Relaxed crystal structures

HgGaSbTe (R3m), relaxed in r2SCANh:
{"group": "R3m", "cell": {"a": 4.439, "c": 22.23}, "sites": [["Hg", "3a", 0, 0, 0], ["Ga", "3a", 0, 0, 0.4923], ["Sb", "3a", 0, 0, 0.1229], ["Te", "3a", 0, 0, 0.6113]]}
